Relaxed structures: Pnma HfSi(210) on P3221 SiO2(10-10)

1 cell of HfSi(210) on 2 of SiO2(10-10), with [001] along [0001]; the film is strained by +3.2% and −4.2% in the plane and +0.0% along its normal. The learned potential PET-MAD placed the film on the substrate, for up to three pairs of terminations. DFT then relaxed up to 6 Å on each side of the interface, with the rest of the substrate held and the rest of the film rigid, and the same atoms of each slab alone.

The interface (20 Hf, 60 O and 50 Si atoms), relaxed in r2SCAN+rVV10:
130
Lattice="0 5.3827 0 -9.748 0 0 0 0 48" pbc="T T F"
O -5.275 4.505 7.195
O -0.401 4.505 7.195
Si -4.905 3.753 8.446
Si -0.031 3.753 8.446
O -5.613 2.419 8.988
O -0.739 2.419 8.988
O -8.673 4.196 9.542
O -3.799 4.196 9.542
O -7.62 1.178 10.132
O -2.746 1.178 10.132
Si -6.153 1.794 10.378
Si -1.279 1.794 10.378
Si -8.588 5.38 10.654
Si -3.714 5.38 10.654
O -5.193 0.599 10.884
O -0.319 0.599 10.884
O -6.186 2.972 11.48
O -1.312 2.972 11.48
O -8.052 4.76 12.037
O -3.178 4.76 12.037
Si -7.129 3.579 12.64
Si -2.255 3.579 12.64
O -8.072 2.396 13.205
O -3.198 2.396 13.205
O -6.204 4.193 13.805
O -1.33 4.193 13.805
O -5.219 1.19 14.374
O -0.345 1.19 14.374
Si -8.616 1.794 14.6
Si -3.742 1.794 14.6
Si -6.179 0 14.9
Si -1.305 0 14.9
O -7.656 0.604 15.125
O -2.782 0.604 15.125
O -8.641 2.984 15.694
O -3.767 2.984 15.694
O -5.636 4.779 16.292
O -0.762 4.779 16.292
Si -9.575 3.588 16.86
Si -4.701 3.588 16.86
O -5.636 2.398 17.428
O -0.762 2.398 17.428
O -8.641 4.193 18.026
O -3.767 4.193 18.026
O -7.656 1.19 18.595
O -2.782 1.19 18.595
Si -6.179 1.794 18.82
Si -1.305 1.794 18.82
Si -8.616 0 19.121
Si -3.742 0 19.121
O -5.219 0.604 19.346
O -0.345 0.604 19.346
O -6.204 2.984 19.915
O -1.33 2.984 19.915
O -8.073 4.779 20.513
O -3.199 4.779 20.513
Si -7.138 3.588 21.081
Si -2.264 3.588 21.081
O -8.073 2.398 21.649
O -3.199 2.398 21.649
O -6.204 4.193 22.247
O -1.33 4.193 22.247
O -5.219 1.19 22.816
O -0.345 1.19 22.816
Si -8.616 1.794 23.042
Si -3.742 1.794 23.042
Si -6.184 0.005 23.333
Si -1.3 5.382 23.343
O -7.662 0.596 23.549
O -2.779 0.605 23.571
O -3.766 2.989 24.14
O -8.662 2.963 24.153
O -5.637 4.8 24.727
O -0.74 4.782 24.735
Si -9.61 3.552 25.315
Si -4.728 3.59 25.287
O -5.687 2.402 25.8
O -0.863 2.409 25.869
O -8.666 4.045 26.533
O -3.865 4.184 26.516
O -7.741 1.078 26.635
O -2.893 1.192 26.973
Si -6.397 1.85 27.132
Si -1.393 1.742 27.236
Si -8.632 5.381 27.456
Si -3.825 0.012 27.59
O -0.481 0.407 27.568
O -5.345 0.697 27.778
O -6.716 2.934 28.246
O -1.351 2.738 28.502
Si -7.891 0.182 29.679
Si -3.055 4.728 29.689
Hf -0.514 4.302 29.832
Hf -5.316 0.493 30.081
Hf -7.233 2.989 30.242
Hf -2.362 1.861 30.459
Si -4.654 3.081 30.484
Si -9.494 1.683 30.551
Si -0.782 0.308 32.245
Si -5.656 4.417 32.284
Hf -3.058 4.398 32.443
Hf -7.931 0.352 32.477
Hf -5.093 1.678 32.934
Hf -0.219 3.083 32.903
Si -2.486 1.769 33.114
Si -7.376 2.982 33.074
Si -3.434 0.306 34.792
Si -8.287 4.438 34.797
Hf -0.827 0.373 34.972
Hf -5.7 4.368 34.974
Hf -7.733 1.675 35.446
Hf -2.861 3.066 35.445
Si -5.126 1.745 35.627
Si -0.275 2.994 35.622
Si -6.021 0.282 37.293
Si -1.148 4.461 37.293
Hf -3.43 0.38 37.506
Hf -8.305 4.356 37.505
Hf -0.569 1.668 37.997
Hf -5.444 3.073 37.996
Si -7.72 1.707 38.133
Si -2.846 3.031 38.133
Hf -5.984 0.37 39.932
Hf -1.11 4.366 39.933
Si -8.598 0.339 40.093
Si -3.725 4.4 40.095
Hf -3.154 1.658 40.361
Hf -8.028 3.083 40.36
Si -0.595 1.783 40.829
Si -5.469 2.956 40.828

The strained slab of Pnma HfSi(210) alone (20 Hf and 20 Si atoms), relaxed in r2SCAN+rVV10:
40
Lattice="0 5.3827 0 -9.748 0 0 0 0 25.6" pbc="T T F"
Si -7.803 0.332 7.185
Si -2.929 4.539 7.184
Hf -5.254 0.442 7.657
Hf -0.38 4.429 7.658
Si -9.55 1.79 7.884
Si -4.676 3.082 7.884
Hf -2.402 1.749 8.062
Hf -7.276 3.122 8.063
Si -0.709 0.423 9.864
Si -5.583 4.448 9.864
Hf -7.86 0.442 10.017
Hf -2.986 4.429 10.016
Hf -5.017 1.728 10.498
Hf -0.142 3.144 10.498
Si -2.424 1.838 10.707
Si -7.298 3.032 10.708
Si -3.346 0.37 12.382
Si -8.199 4.503 12.386
Hf -0.74 0.437 12.562
Hf -5.612 4.433 12.564
Hf -7.645 1.74 13.036
Hf -2.774 3.131 13.035
Si -5.038 1.81 13.217
Si -0.188 3.059 13.212
Si -5.933 0.347 14.883
Si -1.061 4.526 14.883
Hf -3.342 0.445 15.096
Hf -8.218 4.42 15.095
Hf -0.481 1.732 15.587
Hf -5.356 3.138 15.586
Si -7.632 1.771 15.723
Si -2.758 3.095 15.723
Hf -5.896 0.434 17.523
Hf -1.022 4.431 17.523
Si -8.51 0.403 17.683
Si -3.637 4.465 17.685
Hf -7.94 3.148 17.95
Hf -3.066 1.722 17.951
Si -0.507 1.848 18.419
Si -5.381 3.021 18.418

The interface (20 Hf, 60 O and 50 Si atoms), relaxed in r2SCAN+rVV10:
130
Lattice="0 5.3827 0 -9.748 0 0 0 0 46.08" pbc="T T F"
O -8.764 3.945 6.645
O -3.89 3.945 6.645
O -6.995 0.761 6.883
O -2.122 0.761 6.883
Si -8.28 5.165 7.434
Si -3.406 5.165 7.434
O -9.342 1.032 7.74
O -4.468 1.032 7.74
Si -5.91 1.584 7.652
Si -1.036 1.584 7.652
O -6.19 2.802 8.596
O -1.316 2.802 8.596
O -7.778 4.863 8.998
O -2.904 4.863 8.998
Si -7.112 3.586 9.694
Si -2.238 3.586 9.694
O -8.122 2.469 10.269
O -3.248 2.469 10.269
O -6.176 4.16 10.88
O -1.302 4.16 10.88
O -5.216 1.18 11.403
O -0.342 1.18 11.403
Si -8.619 1.802 11.648
Si -3.745 1.802 11.648
Si -6.179 0 11.949
Si -1.305 0 11.949
O -7.656 0.604 12.175
O -2.782 0.604 12.175
O -8.641 2.984 12.743
O -3.767 2.984 12.743
O -5.636 4.779 13.341
O -0.762 4.779 13.341
Si -9.575 3.588 13.909
Si -4.701 3.588 13.909
O -5.636 2.398 14.478
O -0.762 2.398 14.478
O -8.641 4.193 15.076
O -3.767 4.193 15.076
O -7.656 1.19 15.644
O -2.782 1.19 15.644
Si -6.179 1.794 15.87
Si -1.305 1.794 15.87
Si -8.616 0 16.17
Si -3.742 0 16.17
O -5.219 0.604 16.396
O -0.345 0.604 16.396
O -6.204 2.984 16.964
O -1.33 2.984 16.964
O -8.073 4.779 17.562
O -3.199 4.779 17.562
Si -7.138 3.588 18.13
Si -2.264 3.588 18.13
O -8.073 2.398 18.699
O -3.199 2.398 18.699
O -6.204 4.193 19.297
O -1.33 4.193 19.297
O -5.219 1.19 19.865
O -0.345 1.19 19.865
Si -8.616 1.794 20.091
Si -3.742 1.794 20.091
Si -6.179 0 20.391
Si -1.305 0 20.391
O -7.656 0.604 20.617
O -2.782 0.604 20.617
O -8.641 2.984 21.185
O -3.767 2.984 21.185
O -5.645 4.769 21.782
O -0.765 4.776 21.785
Si -9.617 3.547 22.332
Si -4.731 3.562 22.347
O -0.839 2.322 22.772
O -5.665 2.351 22.873
O -8.74 4.055 23.582
O -3.843 4.173 23.557
O -7.659 1.003 23.961
O -2.845 1.185 24.069
Si -1.349 1.769 24.194
Si -6.27 1.774 24.26
Si -3.82 0.016 24.609
Si -8.681 5.314 24.601
O -0.428 0.554 24.728
O -5.261 0.659 24.88
O -1.331 3.054 25.192
O -6.431 3.011 25.283
O -3.252 4.796 26.032
O -8.26 4.726 26.081
O -8.556 2.022 26.394
Si -1.999 3.775 26.455
Si -7.466 3.266 26.559
O -2.829 2.707 27.376
Hf -8.589 0.879 28.003
Si -6.055 0.429 28.324
Si -1.102 4.907 28.261
Hf -3.804 4.483 28.55
Hf -1.834 1.97 29.11
Si -9.263 3.302 29.08
Hf -6.651 3.261 29.124
Si -4.474 1.832 29.212
Si -8.355 4.699 30.803
Si -3.478 0.465 30.916
Hf -6.068 0.555 31.125
Hf -1.219 4.512 31.091
Hf -8.923 1.891 31.536
Hf -4.028 3.224 31.572
Si -6.654 3.182 31.747
Si -1.764 1.908 31.763
Si -0.856 0.467 33.44
Si -5.708 4.6 33.436
Hf -3.442 0.537 33.617
Hf -8.315 4.533 33.616
Hf -6.281 1.839 34.088
Hf -1.409 3.23 34.09
Si -8.867 1.911 34.265
Si -4.016 3.16 34.271
Si -7.994 0.444 35.937
Si -3.121 4.623 35.937
Hf -0.837 0.549 36.149
Hf -5.713 4.525 36.149
Hf -3.699 1.832 36.639
Hf -8.574 3.237 36.641
Si -6.297 1.875 36.776
Si -1.423 3.199 36.777
Hf -8.032 0.539 38.577
Hf -3.159 4.536 38.576
Si -5.417 0.505 38.738
Si -0.545 4.567 38.737
Hf -1.114 1.822 39.003
Hf -5.988 3.248 39.005
Si -3.673 1.949 39.471
Si -8.548 3.122 39.473
